Relaxed point defects in In4HfSe8 (R3m)

Each is one defect in a periodic cell, named by the atoms that it adds and removes. Nearby atoms may have rearranged, and its site needn't be the most stable one. Unless it was free, the lattice is the bulk crystal's, which may come from another functional.

Hf in place of one Se atom (Hf5In16Se31, charge -2), loosely relaxed in r2SCAN+rVV10:
52
Lattice="0 9.0926 6.411 7.8744 -4.5463 6.411 7.8744 4.5463 -6.411" pbc="T T T"
Se 5.844 3.501 -2.285
Se 9.898 3.455 -2.309
Se 7.897 6.684 -2.253
Hf 11.794 2.319 -0.93
Hf 3.962 2.379 -0.878
Hf 7.835 8.928 -0.935
In 7.86 0.073 -0.039
In 11.796 6.808 0.021
Se 13.778 1.242 0.696
Se 1.977 1.332 0.733
Se 7.855 11.089 0.805
Se 5.75 1.307 0.924
Se 10 1.288 0.886
Se 11.806 4.374 0.937
Se 7.894 4.511 0.89
Se 6.038 7.997 0.93
Se 9.674 8.002 0.928
Se 3.971 4.421 0.968
In 3.88 -0.174 2.364
In 11.816 -0.173 2.401
In 13.953 3.353 2.536
In 10.061 10.309 2.5
In 1.85 3.423 2.591
In 6.082 3.552 2.606
In 9.711 3.561 2.575
In 7.858 6.631 2.553
In 5.709 10.322 2.565
Se 3.954 2.19 3.828
Se 11.825 2.211 3.802
Se 7.884 9.196 3.801
Se 7.907 2.339 4.175
Se 5.914 5.711 4.194
Se 9.835 5.713 4.165
Se 1.95 5.527 4.275
Se 13.72 5.467 4.252
Se 11.743 9.147 4.273
Se 3.993 9.188 4.332
Se 5.881 -0.85 4.399
Se 9.861 -0.845 4.416
Hf 7.867 -2.425 5.286
Hf 7.884 4.609 5.52
In 11.762 2.304 6.425
Se 7.904 6.738 7.149
Se 6.031 3.524 7.231
Se 7.892 -0.133 7.304
Se 9.665 3.533 7.319
Se 4.207 6.697 7.467
Se 11.601 6.701 7.48
In 7.791 2.219 9.036
In 6.102 5.663 9.299
In 9.684 5.669 9.273
In 7.913 3.785 11.58

Hf in place of one Se atom (Hf5In16Se31, charge -4), loosely relaxed in r2SCAN+rVV10:
52
Lattice="0 9.0926 6.411 7.8744 -4.5463 6.411 7.8744 4.5463 -6.411" pbc="T T T"
Se 6.016 3.494 -2.212
Se 9.743 3.478 -2.178
Se 7.851 6.683 -2.208
Hf 4.113 2.286 -0.879
Hf 7.953 8.938 -0.879
Hf 11.616 2.388 -0.776
In 8.121 -0.024 0.035
In 11.939 6.62 0.035
In 4.102 6.718 0.095
Se 2.106 1.109 0.73
Se 13.731 1.168 0.74
Se 7.954 11.261 0.735
Se 5.837 1.213 0.914
Se 7.951 4.506 0.917
Se 9.738 7.982 0.918
Se 3.934 4.307 0.998
Se 6.104 8.076 0.992
Se 10.015 1.358 1.15
Se 11.709 4.291 1.149
In 12.017 -0.058 2.514
In 1.752 3.239 2.47
In 13.936 3.273 2.514
In 6.071 3.482 2.513
In 7.891 6.646 2.516
In 5.925 10.489 2.471
In 3.837 -0.109 2.551
In 9.874 10.389 2.555
In 9.623 3.538 2.784
Se 3.865 2.284 3.826
Se 7.822 9.155 3.824
Se 11.813 2.278 3.929
Se 5.908 5.681 4.045
Se 7.748 2.271 4.227
Se 2.017 5.453 4.249
Se 9.779 5.794 4.228
Se 4.141 9.169 4.246
Se 10.07 -0.919 4.382
Se 13.718 5.391 4.372
Se 5.682 -0.88 4.47
Se 11.461 9.161 4.478
Hf 7.816 4.578 5.537
Se 9.706 3.496 7.097
Se 5.911 3.789 7.152
Se 7.529 6.618 7.155
Se 7.844 -0.055 7.381
Se 11.832 6.881 7.384
Se 4.014 6.77 7.561
Hf 7.921 4.518 8.753
In 7.784 1.803 9.278
In 10.185 6.021 9.286
In 5.605 5.842 9.635
In 7.974 4.486 11.87

Hf in place of one Se atom (Hf5In16Se31, charge +3, atomic moments summing to 0.6 μB), loosely relaxed in r2SCAN+rVV10:
52
Lattice="0 9.0926 6.411 7.8744 -4.5463 6.411 7.8744 4.5463 -6.411" pbc="T T T"
Se 7.92 6.835 -2.349
Se 5.801 3.411 -2.202
Se 9.945 3.412 -2.188
Hf 3.865 2.163 -0.996
Hf 11.881 2.171 -0.983
Hf 7.845 9.011 -0.906
In 7.855 -0.053 0.099
In 3.91 6.797 0.118
In 11.779 6.778 0.097
Se 1.908 1.25 0.691
Se 13.834 1.278 0.764
Se 5.662 1.202 0.867
Se 10.073 1.175 0.856
Se 3.884 4.287 0.896
Se 11.91 4.286 0.883
Se 7.881 4.505 0.926
Se 6.068 7.986 0.939
Se 9.658 8.007 0.948
Se 7.884 11.148 0.908
In 3.854 -0.114 2.503
In 11.898 -0.089 2.502
In 9.722 3.484 2.54
In 6.049 3.502 2.558
In 7.869 6.597 2.611
In 5.825 10.326 2.554
In 9.954 10.314 2.569
In 13.854 3.579 2.686
In 1.928 3.651 2.685
Se 3.966 2.225 3.864
Se 11.79 2.238 3.889
Se 7.889 9.07 3.905
Se 6.057 -1.291 4.107
Se 9.7 -1.242 4.116
Se 7.888 2.188 4.119
Se 3.842 9.069 4.052
Se 11.963 9.062 4.067
Se 5.876 5.644 4.244
Se 9.862 5.625 4.217
Se 1.964 5.714 4.324
Se 13.742 5.691 4.301
Hf 7.87 4.428 5.36
Hf 7.895 -1.891 5.924
Se 6.119 3.426 7.319
Se 3.796 6.931 7.25
Se 11.964 6.941 7.254
Se 7.884 0.149 7.364
Se 9.593 3.458 7.37
Se 7.889 6.519 7.353
In 5.615 5.736 8.643
In 10.157 5.765 8.667
In 7.849 2.503 9.4
In 7.759 4.08 11.959

Hf in place of one Se atom (Hf5In16Se31, charge +5, atomic moments summing to 0.8 μB), loosely relaxed in r2SCAN+rVV10:
52
Lattice="0 9.0926 6.411 7.8744 -4.5463 6.411 7.8744 4.5463 -6.411" pbc="T T T"
In 7.87 4.43 -3.905
Se 7.881 6.966 -2.404
Se 5.767 3.4 -2.235
Se 9.972 3.419 -2.208
Hf 3.843 2.079 -1.021
Hf 11.87 2.11 -0.983
Hf 7.862 9.26 -0.919
In 3.921 6.757 0.07
In 11.788 6.766 0.058
Se 1.872 1.217 0.657
Se 13.869 1.215 0.684
Se 5.698 1.21 0.811
Se 10.03 1.182 0.809
Se 3.907 4.252 0.815
Se 11.887 4.27 0.835
Se 6.086 7.993 0.793
Se 9.653 8.021 0.814
Se 7.883 4.556 0.875
Se 7.896 11.203 0.919
In 3.984 -0.118 2.486
In 11.771 -0.112 2.48
In 6.065 3.519 2.507
In 9.691 3.502 2.507
In 5.814 10.227 2.462
In 9.961 10.22 2.498
In 1.963 3.586 2.568
In 13.789 3.604 2.608
In 7.873 6.622 2.564
Se 3.99 2.222 3.824
Se 11.761 2.231 3.834
Se 7.884 9.047 3.863
Se 3.868 9.026 3.981
Se 11.925 9.047 4.01
Se 6.033 -1.317 4.076
Se 9.7 -1.306 4.081
Se 7.878 2.209 4.075
Se 1.963 5.795 4.135
Se 5.855 5.672 4.179
Se 9.879 5.65 4.171
Se 13.771 5.834 4.153
Hf 7.86 4.486 5.276
Hf 7.852 -1.946 5.853
In 7.848 8.973 6.462
Se 7.896 0.121 7.188
Se 3.775 6.95 7.222
Se 11.987 6.958 7.201
Se 6.146 3.437 7.269
Se 9.584 3.467 7.291
Se 7.885 6.485 7.33
In 5.584 5.725 8.596
In 10.193 5.75 8.598
In 7.866 2.16 9.018

Hf in place of one Se atom (Hf5In16Se31, charge -1, atomic moments summing to 0.6 μB), loosely relaxed in r2SCAN+rVV10:
52
Lattice="0 9.0926 6.411 7.8744 -4.5463 6.411 7.8744 4.5463 -6.411" pbc="T T T"
Se 5.821 3.478 -2.283
Se 9.933 3.463 -2.301
Se 7.886 6.795 -2.163
Hf 7.832 9.131 -0.955
Hf 11.821 2.305 -0.914
Hf 3.947 2.364 -0.877
In 7.871 0.083 -0.027
In 11.798 6.801 0.067
Se 1.981 1.234 0.738
Se 13.788 1.201 0.709
Se 9.694 8.108 0.832
Se 5.748 1.328 0.925
Se 10.002 1.312 0.9
Se 7.896 4.559 0.885
Se 6.002 8.068 0.859
Se 7.839 11.064 0.937
Se 3.926 4.393 1.003
Se 11.828 4.359 0.973
In 3.968 -0.212 2.408
In 11.783 -0.2 2.403
In 7.839 6.695 2.499
In 1.851 3.316 2.596
In 13.921 3.299 2.56
In 6.088 3.579 2.598
In 9.7 3.572 2.591
In 5.637 10.265 2.623
In 10.107 10.288 2.568
Se 7.887 9.18 3.814
Se 3.971 2.223 3.866
Se 11.794 2.232 3.862
Se 13.821 5.718 4.059
Se 1.826 5.806 4.099
Se 9.852 5.775 4.128
Se 7.898 2.385 4.205
Se 5.876 5.758 4.165
Se 11.746 9.103 4.338
Se 5.921 -0.885 4.423
Se 9.833 -0.874 4.414
Se 3.958 9.148 4.374
Hf 7.887 -2.536 5.26
Hf 7.89 4.734 5.446
In 11.744 2.283 6.469
Se 7.9 -0.342 7.228
Se 7.867 6.751 7.178
Se 6.073 3.539 7.27
Se 9.62 3.572 7.307
Se 4.25 6.636 7.506
Se 11.567 6.649 7.488
In 7.809 1.943 8.601
In 9.674 5.681 9.28
In 6.098 5.594 9.363
In 8.049 3.672 11.763

Hf in place of one Se atom (Hf5In16Se31, charge -3, atomic moments summing to 0.7 μB), loosely relaxed in r2SCAN+rVV10:
52
Lattice="0 9.0926 6.411 7.8744 -4.5463 6.411 7.8744 4.5463 -6.411" pbc="T T T"
Se 6.023 3.469 -2.179
Se 9.733 3.479 -2.152
Se 7.874 6.689 -2.178
Hf 4.06 2.307 -0.888
Hf 7.909 8.973 -0.889
Hf 11.641 2.373 -0.799
In 7.986 0.073 0.079
In 4.073 6.736 0.091
In 11.797 6.688 0.079
Se 2.115 1.151 0.781
Se 13.717 1.177 0.763
Se 7.926 11.232 0.783
Se 7.959 4.498 0.889
Se 5.771 1.225 0.953
Se 3.945 4.321 0.991
Se 9.696 8.03 0.954
Se 6.101 8.061 0.985
Se 10.018 1.297 1.113
Se 11.76 4.317 1.112
In 12.048 -0.088 2.528
In 1.786 3.288 2.545
In 13.976 3.264 2.525
In 6.091 3.496 2.51
In 7.89 6.618 2.51
In 5.903 10.437 2.545
In 3.811 -0.134 2.579
In 9.883 10.416 2.582
In 9.656 3.517 2.72
Se 3.903 2.258 3.875
Se 11.846 2.259 3.915
Se 7.863 9.132 3.874
Se 5.893 5.69 4.038
Se 7.793 2.267 4.185
Se 9.805 5.758 4.184
Se 2.002 5.49 4.265
Se 4.105 9.164 4.263
Se 5.707 -0.911 4.449
Se 10.037 -0.915 4.373
Se 13.697 5.419 4.363
Se 11.502 9.151 4.455
Hf 7.817 4.579 5.474
Se 9.709 3.497 7.078
Se 5.943 3.704 7.087
Se 7.62 6.637 7.088
Se 7.874 -0.072 7.391
Se 11.864 6.863 7.396
Se 4.015 6.768 7.551
Hf 7.916 4.523 8.694
In 7.764 1.812 9.251
In 10.171 6.032 9.259
In 5.61 5.839 9.597
In 8.001 4.47 11.894

Hf in place of one In atom (Hf5In15Se32, charge +1), loosely relaxed in r2SCAN+rVV10:
52
Lattice="0 9.0926 6.411 7.8744 -4.5463 6.411 7.8744 4.5463 -6.411" pbc="T T T"
In 7.835 4.573 -6.33
Se 5.949 3.296 -2.287
Se 9.809 3.417 -2.198
Se 7.865 6.819 -2.215
Hf 3.939 2.271 -0.956
Hf 11.799 2.284 -1.013
Hf 7.853 9.102 -0.989
In 7.845 0.013 0.057
In 3.891 6.835 0.082
In 11.778 6.837 0.101
Se 2.155 1.202 0.874
Se 5.712 1.244 0.926
Se 10.016 1.218 0.878
Se 13.571 1.254 0.931
Se 3.974 4.348 0.873
Se 11.828 4.346 0.898
Se 6.047 8.068 0.941
Se 9.627 8.078 0.925
Se 7.852 11.18 0.941
Se 7.862 4.541 0.953
In 11.805 -0.161 2.525
Hf 5.722 10.338 2.486
In 3.932 -0.182 2.605
In 1.834 3.487 2.579
In 6.06 3.491 2.608
In 9.715 3.49 2.558
In 13.915 3.524 2.599
In 7.892 6.627 2.606
In 10.025 10.294 2.607
Se 3.935 2.269 3.887
Se 11.821 2.257 3.892
Se 7.85 9.103 3.851
Se 9.868 -1.155 4.142
Se 4.061 9.109 4.124
Se 5.929 -1.149 4.194
Se 7.904 2.256 4.192
Se 1.961 5.69 4.198
Se 5.875 5.698 4.215
Se 9.867 5.668 4.196
Se 13.734 5.703 4.222
Se 11.842 9.074 4.199
Hf 7.857 4.548 5.398
Se 6.085 3.494 7.312
Se 9.633 3.528 7.343
Se 7.889 6.623 7.291
Se 11.858 6.788 7.266
Se 7.89 -0.014 7.369
Se 3.932 6.825 7.36
In 9.98 5.759 8.939
In 7.834 2.092 9.01
In 5.772 5.758 8.97
Se 7.889 4.541 10.301

In in place of one Se atom (Hf4In17Se31, charge +1), loosely relaxed in r2SCAN+rVV10:
52
Lattice="0 9.0926 6.411 7.8744 -4.5463 6.411 7.8744 4.5463 -6.411" pbc="T T T"
Se 7.851 6.815 -2.177
Se 9.777 3.351 -2.147
Se 5.783 3.353 -1.999
Hf 11.876 2.246 -1.03
Hf 3.48 2.54 -0.981
Hf 7.839 9.116 -0.974
In 11.851 6.799 0.083
In 3.973 6.867 0.054
In 7.855 13.588 0.054
In 5.712 1.259 0.486
Se 10.188 1.203 0.862
Se 13.646 1.248 0.891
Se 2.064 1.253 0.946
Se 11.836 4.322 0.866
Se 3.884 4.412 0.945
Se 7.798 4.428 0.924
Se 6.107 8.044 0.95
Se 9.7 8.044 0.867
Se 7.902 11.151 0.95
In 11.88 -0.172 2.503
In 9.714 3.416 2.512
In 7.925 6.634 2.521
In 10.032 10.289 2.518
In 13.905 3.525 2.603
In 3.75 -0.181 2.699
In 1.774 3.523 2.656
In 5.968 3.675 2.696
In 5.834 10.273 2.737
Se 3.948 2.27 3.84
Se 7.996 9.026 3.839
Se 11.84 2.246 3.868
Se 9.627 -1.009 3.974
Se 5.918 -1.076 4.12
Se 7.828 2.24 4.113
Se 9.893 5.615 4.112
Se 11.895 9.088 4.109
Se 1.965 5.708 4.236
Se 13.739 5.712 4.23
Se 5.927 5.779 4.264
Se 3.928 9.232 4.411
Hf 7.93 4.507 5.381
In 8.061 8.988 6.496
Se 6.115 3.505 7.28
Se 9.681 3.475 7.301
Se 7.993 6.492 7.271
Se 4.008 6.953 7.335
Se 7.869 0.002 7.386
Se 11.946 6.744 7.411
In 10.028 5.713 8.915
In 5.84 5.798 8.923
In 7.844 2.109 9.012
Se 7.914 4.538 10.277

In in place of one Se atom (Hf4In17Se31, charge +3), loosely relaxed in r2SCAN+rVV10:
52
Lattice="0 9.0926 6.411 7.8744 -4.5463 6.411 7.8744 4.5463 -6.411" pbc="T T T"
In 7.809 4.551 -6.307
Se 7.85 6.818 -2.173
Se 5.801 3.38 -2.134
Se 9.676 3.407 -2.12
Hf 3.553 2.501 -1.045
Hf 7.83 9.116 -0.985
Hf 11.724 2.353 -0.914
In 6.714 0.956 0.067
In 3.897 6.847 0.105
In 11.745 6.851 0.099
Se 9.949 1.137 0.817
Se 2.132 1.26 0.902
Se 13.575 1.288 0.933
Se 3.928 4.328 0.914
Se 11.755 4.371 0.94
Se 7.742 4.437 0.983
Se 6.047 8.089 0.963
Se 9.604 8.081 0.951
Se 7.822 11.167 0.967
In 11.792 -0.095 2.521
In 9.641 3.345 2.487
In 1.755 3.538 2.607
In 13.896 3.529 2.644
In 7.799 6.668 2.551
In 9.931 10.354 2.569
In 3.709 -0.191 2.736
In 5.799 10.288 2.688
In 5.958 3.687 2.798
Se 3.918 2.275 3.841
Se 11.769 2.298 3.898
Se 9.635 -1.001 4.041
Se 7.941 9.063 4.064
Se 5.826 -1.121 4.171
Se 7.831 2.33 4.218
Se 1.957 5.705 4.246
Se 9.815 5.671 4.164
Se 11.807 9.129 4.185
Se 13.71 5.72 4.259
Se 5.844 5.839 4.306
Se 3.917 9.213 4.286
Hf 7.789 4.6 5.522
In 9.895 7.914 5.69
Se 6.026 3.535 7.345
Se 7.947 6.718 7.253
Se 11.788 6.835 7.33
Se 7.812 0.041 7.392
Se 9.629 3.509 7.357
Se 3.932 6.944 7.377
In 5.84 5.872 8.874
In 9.924 5.741 8.954
In 7.831 2.119 9.06
Se 7.818 4.57 10.311

In in place of one Se atom (Hf4In17Se31, charge +5), loosely relaxed in r2SCAN+rVV10:
52
Lattice="0 9.0926 6.411 7.8744 -4.5463 6.411 7.8744 4.5463 -6.411" pbc="T T T"
Se 9.809 3.474 -2.202
Se 7.86 6.777 -2.159
Se 5.74 3.313 -2.078
Hf 3.43 2.418 -1.015
Hf 7.813 9.076 -0.966
Hf 11.865 2.336 -0.912
In 7.896 2.42 -0.759
In 11.708 6.781 0.129
In 3.866 6.721 0.16
Se 9.836 1.216 0.762
Se 2.017 1.219 0.898
Se 13.558 1.274 0.945
Se 3.933 4.216 0.959
Se 11.751 4.315 0.983
Se 6.014 8.027 0.979
Se 9.55 8.016 0.986
Se 7.776 11.099 1.029
Se 7.708 4.358 1.053
In 3.797 -0.176 2.495
In 11.732 -0.068 2.541
In 9.931 10.286 2.539
In 9.704 3.399 2.63
In 7.729 6.745 2.641
In 13.919 3.511 2.687
In 1.765 3.559 2.666
In 5.699 10.202 2.672
In 5.918 3.609 2.903
Se 3.881 2.201 3.858
Se 11.805 2.242 3.936
Se 9.613 -0.983 4.018
Se 5.82 -1.097 4.07
Se 9.752 5.711 4.144
Se 7.86 2.284 4.245
Se 11.755 9.108 4.21
Se 7.876 9.204 4.198
Se 1.938 5.707 4.297
Se 13.669 5.675 4.308
Se 5.828 5.817 4.312
Se 3.825 9.166 4.265
Hf 7.781 4.538 5.572
In 9.814 7.939 5.756
In 15.605 8.978 6.495
Se 5.989 3.481 7.338
Se 7.959 6.66 7.279
Se 3.915 6.841 7.316
Se 7.815 0.033 7.433
Se 9.643 3.462 7.354
Se 11.777 6.899 7.352
In 9.903 5.687 8.937
In 5.81 5.812 8.853
In 7.793 2.099 9.108
Se 7.759 4.54 10.307

In in place of one Se atom (Hf4In17Se31, charge -1), loosely relaxed in r2SCAN+rVV10:
52
Lattice="0 9.0926 6.411 7.8744 -4.5463 6.411 7.8744 4.5463 -6.411" pbc="T T T"
Se 5.883 3.481 -2.153
Se 9.836 3.387 -2.073
Se 7.986 6.861 -2.144
Hf 11.94 2.271 -0.996
Hf 3.928 2.321 -0.891
Hf 7.774 9.123 -0.871
In 0.011 0.011 0.004
In 3.967 6.824 -0.018
In 7.822 0.051 0.149
In 11.638 6.766 0.066
Se 7.983 4.483 0.807
Se 10.075 1.141 0.857
Se 13.6 1.209 0.939
Se 11.93 4.335 0.887
Se 3.955 4.408 0.944
Se 6.04 8.043 0.947
Se 5.69 1.269 0.983
Se 2.08 1.413 1.02
Se 9.619 8.094 0.982
Se 7.791 11.133 1.071
In 6.123 3.516 2.497
In 9.759 3.479 2.486
In 7.867 6.586 2.46
In 11.753 -0.24 2.584
In 3.736 -0.036 2.642
In 1.849 3.717 2.641
In 14.002 3.383 2.657
In 5.8 10.325 2.745
In 9.927 10.334 2.677
Se 11.833 2.227 3.814
Se 3.906 2.346 3.927
Se 7.909 9.059 3.987
Se 5.934 -1.115 4.082
Se 7.905 2.256 4.082
Se 5.949 5.688 4.082
Se 9.888 5.711 4.077
Se 12.043 9.122 4.061
Se 9.82 -1.16 4.246
Se 13.686 5.585 4.252
Se 4.077 9.102 4.424
Se 1.991 5.749 4.462
Hf 7.981 4.521 5.333
Se 5.87 3.707 7.035
Se 9.657 3.436 7.054
Se 7.804 6.587 7.247
Se 7.83 -0.056 7.328
Se 3.677 7.007 7.329
Se 11.853 6.733 7.402
In 7.369 2.16 8.609
In 5.616 5.976 8.694
In 9.966 5.761 8.941
In 8.801 3.689 10.345

In in place of one Se atom (Hf4In17Se31, charge -3), loosely relaxed in r2SCAN+rVV10:
52
Lattice="0 9.0926 6.411 7.8744 -4.5463 6.411 7.8744 4.5463 -6.411" pbc="T T T"
Se 5.967 3.445 -2.184
Se 9.825 3.497 -2.153
Se 7.848 6.802 -2.17
Hf 11.823 2.306 -0.978
Hf 3.985 2.362 -0.921
Hf 7.857 9.087 -0.929
In 15.711 0.047 0.034
In 7.869 0.133 0.038
In 3.946 6.836 0.042
In 11.702 6.804 0.038
Se 7.906 4.561 0.836
Se 10.033 1.251 0.926
Se 11.821 4.371 0.927
Se 6.078 8.052 0.94
Se 2.177 1.25 0.966
Se 5.736 1.298 0.962
Se 13.567 1.303 1
Se 3.964 4.395 0.956
Se 9.647 8.097 0.954
Se 7.865 11.172 0.969
In 9.679 3.516 2.514
In 7.89 6.63 2.53
In 3.946 -0.142 2.623
In 11.851 -0.128 2.637
In 1.812 3.435 2.631
In 13.925 3.543 2.638
In 6.096 3.576 2.556
In 5.756 10.317 2.637
In 9.931 10.423 2.638
Se 3.926 2.282 3.885
Se 11.834 2.305 3.88
Se 7.868 9.155 3.887
Se 7.901 2.322 4.104
Se 5.911 5.74 4.135
Se 9.862 5.685 4.091
Se 5.878 -1.088 4.242
Se 11.687 9.135 4.249
Se 9.906 -0.993 4.326
Se 1.996 5.584 4.275
Se 13.747 5.661 4.312
Se 3.997 9.168 4.304
Hf 7.88 4.608 5.469
Se 6.038 3.422 7.037
Se 7.903 6.744 7.079
Se 9.715 3.55 7.153
Se 7.899 -0.013 7.4
Se 3.899 6.856 7.367
Se 11.832 6.858 7.415
In 5.72 5.695 8.851
In 7.925 2.123 8.962
In 9.962 5.852 9.004
In 7.822 4.591 10.156

In in place of one Se atom (Hf4In17Se31, charge +2, atomic moments summing to 0.7 μB), loosely relaxed in r2SCAN+rVV10:
52
Lattice="0 9.0926 6.411 7.8744 -4.5463 6.411 7.8744 4.5463 -6.411" pbc="T T T"
In 7.837 4.518 -6.329
Se 7.806 6.829 -2.175
Se 5.796 3.403 -2.099
Se 9.684 3.388 -2.126
Hf 3.566 2.461 -1.058
Hf 7.802 9.12 -0.974
Hf 11.765 2.351 -0.945
In 3.937 6.796 0.097
In 11.788 6.812 0.081
In 7.027 1.203 0.206
Se 9.97 1.163 0.83
Se 2.103 1.292 0.915
Se 13.594 1.283 0.904
Se 3.888 4.293 0.935
Se 11.728 4.355 0.935
Se 9.621 8.055 0.909
Se 7.726 4.433 0.979
Se 6.031 8.083 0.972
Se 7.8 11.165 0.973
In 11.846 -0.115 2.528
In 9.628 3.354 2.522
In 7.818 6.691 2.544
In 9.92 10.319 2.542
In 1.717 3.549 2.618
In 13.849 3.542 2.637
In 3.667 -0.171 2.709
In 5.912 3.706 2.783
In 5.812 10.262 2.76
Se 3.873 2.289 3.84
Se 11.754 2.274 3.9
Se 9.662 -1.018 4.031
Se 9.801 5.625 4.143
Se 7.947 9.077 4.054
Se 5.814 -1.035 4.158
Se 7.762 2.297 4.195
Se 1.917 5.72 4.248
Se 11.84 9.153 4.153
Se 13.683 5.727 4.258
Se 5.859 5.843 4.297
Se 3.864 9.181 4.302
Hf 7.79 4.559 5.514
In 9.917 7.898 5.716
Se 9.645 3.462 7.323
Se 6.007 3.563 7.342
Se 7.957 6.665 7.258
Se 7.778 0.052 7.398
Se 11.843 6.801 7.364
Se 3.907 6.951 7.372
In 9.939 5.697 8.93
In 5.841 5.924 8.881
In 7.789 2.143 9.051
Se 7.806 4.589 10.302

In in place of one Se atom (Hf4In17Se31, charge +4, atomic moments summing to 0.6 μB), loosely relaxed in r2SCAN+rVV10:
52
Lattice="0 9.0926 6.411 7.8744 -4.5463 6.411 7.8744 4.5463 -6.411" pbc="T T T"
Se 9.78 3.455 -2.184
Se 7.834 6.791 -2.151
Se 5.738 3.354 -2.097
Hf 3.457 2.447 -1.033
Hf 7.801 9.084 -0.957
Hf 11.868 2.352 -0.922
In 7.865 2.339 -0.686
In 3.883 6.747 0.144
In 11.737 6.782 0.107
In 7.774 13.54 0.085
Se 9.911 1.209 0.809
Se 2.046 1.244 0.902
Se 13.588 1.285 0.922
Se 3.907 4.239 0.959
Se 11.732 4.324 0.973
Se 6.02 8.032 0.983
Se 9.58 8.02 0.953
Se 7.771 11.117 1.022
Se 7.702 4.408 1.052
In 3.766 -0.189 2.52
In 11.772 -0.097 2.496
In 9.922 10.28 2.528
In 9.671 3.377 2.62
In 1.746 3.548 2.667
In 13.887 3.527 2.684
In 7.781 6.744 2.652
In 5.71 10.206 2.698
In 5.902 3.647 2.88
Se 3.878 2.214 3.852
Se 11.791 2.24 3.929
Se 9.622 -0.987 4.012
Se 5.822 -1.081 4.074
Se 7.883 9.152 4.129
Se 7.814 2.283 4.236
Se 9.791 5.676 4.185
Se 11.759 9.132 4.208
Se 1.925 5.701 4.291
Se 13.677 5.698 4.295
Se 5.843 5.821 4.324
Se 3.825 9.183 4.296
Hf 7.793 4.541 5.56
In 9.778 7.931 5.786
Se 5.996 3.478 7.339
Se 7.923 6.631 7.3
Se 3.907 6.838 7.322
Se 11.772 6.835 7.331
Se 7.799 0.013 7.427
Se 9.636 3.451 7.358
In 9.896 5.688 8.946
In 5.784 5.789 8.886
In 7.797 2.097 9.087
Se 7.771 4.54 10.318

In in place of one Se atom (Hf4In17Se31, charge -2, atomic moments summing to 0.6 μB), relaxed in r2SCAN+rVV10:
52
Lattice="0 9.0926 6.411 7.8744 -4.5463 6.411 7.8744 4.5463 -6.411" pbc="T T T"
Se 5.95 3.463 -2.162
Se 7.851 6.828 -2.165
Se 9.848 3.457 -2.129
Hf 11.853 2.269 -0.974
Hf 3.971 2.355 -0.915
Hf 7.837 9.12 -0.942
In 3.947 6.839 0.05
In 7.845 0.094 0.07
In 15.692 0.077 0.108
In 11.706 6.822 0.063
Se 7.941 4.539 0.84
Se 10.039 1.212 0.909
Se 11.854 4.37 0.899
Se 6.069 8.072 0.932
Se 9.638 8.116 0.941
Se 2.162 1.285 0.99
Se 5.722 1.29 0.971
Se 13.547 1.301 1.02
Se 3.962 4.397 0.958
Se 7.853 11.18 0.987
In 9.702 3.501 2.523
In 6.094 3.573 2.535
In 7.872 6.64 2.5
In 3.919 -0.13 2.631
In 1.823 3.483 2.65
In 13.922 3.551 2.637
In 9.937 10.393 2.634
In 11.816 -0.145 2.655
In 5.783 10.34 2.656
Se 3.936 2.28 3.909
Se 11.818 2.307 3.88
Se 7.891 9.132 3.911
Se 7.88 2.307 4.121
Se 5.925 5.735 4.121
Se 9.863 5.718 4.092
Se 5.934 -1.185 4.172
Se 11.815 9.108 4.185
Se 9.883 -1.022 4.326
Se 1.957 5.656 4.255
Se 13.725 5.682 4.286
Se 4.008 9.166 4.301
Hf 7.928 4.592 5.41
Se 6.008 3.523 7.093
Se 7.84 6.696 7.145
Se 9.7 3.544 7.151
Se 3.847 6.893 7.347
Se 7.89 -0.021 7.377
Se 11.843 6.855 7.409
In 5.694 5.743 8.791
In 7.845 2.117 8.892
In 9.999 5.838 8.978
In 7.934 4.527 10.217

In in place of one Hf atom (Hf3In17Se32, charge -1), loosely relaxed in r2SCAN+rVV10:
52
Lattice="0 9.0926 6.411 7.8744 -4.5463 6.411 7.8744 4.5463 -6.411" pbc="T T T"
In 7.848 4.559 -6.322
Se 5.912 3.399 -2.231
Se 9.815 3.422 -2.196
Se 7.892 6.817 -2.233
Hf 3.931 2.273 -1.014
Hf 11.799 2.278 -1.007
Hf 7.874 9.098 -1.018
In 7.848 0.037 0.099
In 3.949 6.809 0.093
In 11.764 6.82 0.1
Se 7.888 4.527 0.831
Se 2.148 1.215 0.891
Se 10.036 1.225 0.886
Se 13.579 1.248 0.91
Se 5.688 1.257 0.912
Se 3.967 4.321 0.885
Se 11.832 4.331 0.886
Se 6.112 8.043 0.885
Se 9.626 8.08 0.906
Se 7.892 11.166 0.891
In 9.668 3.512 2.546
In 3.931 -0.17 2.596
In 11.793 -0.17 2.586
In 1.855 3.485 2.564
In 6.109 3.522 2.567
In 13.919 3.504 2.587
In 7.862 6.579 2.551
In 5.78 10.292 2.568
In 9.979 10.312 2.598
Se 3.936 2.261 3.898
Se 11.832 2.26 3.895
Se 7.874 9.093 3.898
Se 7.898 2.236 4.094
Se 5.859 5.705 4.113
Se 9.881 5.691 4.084
Se 5.914 -1.147 4.197
Se 9.818 -1.133 4.21
Se 1.98 5.682 4.177
Se 13.765 5.699 4.205
Se 3.94 9.085 4.181
Se 11.82 9.085 4.198
In 7.877 4.551 5.465
Se 7.884 -0.03 7.353
Se 6.045 3.48 7.355
Se 9.691 3.498 7.354
Se 7.879 6.66 7.354
Se 3.924 6.819 7.365
Se 11.837 6.821 7.353
In 7.871 2.099 8.96
In 5.771 5.753 8.965
In 9.988 5.773 8.965
Se 7.883 4.539 10.301
